Relaxed structures from a DFT study of a free-standing 0.33 nm thick (100) film of TiSi (Pnma); 4 atomic layers, both faces Ti-terminated and cut 0.86 Å above the next Si layer

They can include metastable forms, forms that only their symmetry keeps from distorting, and reference structures, such as a clean host or a free molecule. Many lattices were held, and may come from another functional.

A film (2 Si and 2 Ti atoms), relaxed in PBEsol:
4
Lattice="3.633 0 0 0 4.9922 0 0 0 17.3" pbc="T T F"
Ti 2.725 3.057 7.815
Si 2.725 0.633 8.165
Si 0.908 4.359 9.135
Ti 0.908 1.935 9.485

A film (2 Si and 2 Ti atoms), relaxed in r2SCAN:
4
Lattice="3.633 0 0 0 4.9922 0 0 0 17.3" pbc="T T F"
Ti 2.725 3.05 7.797
Si 2.725 0.626 8.162
Si 0.908 4.367 9.138
Ti 0.908 1.942 9.503
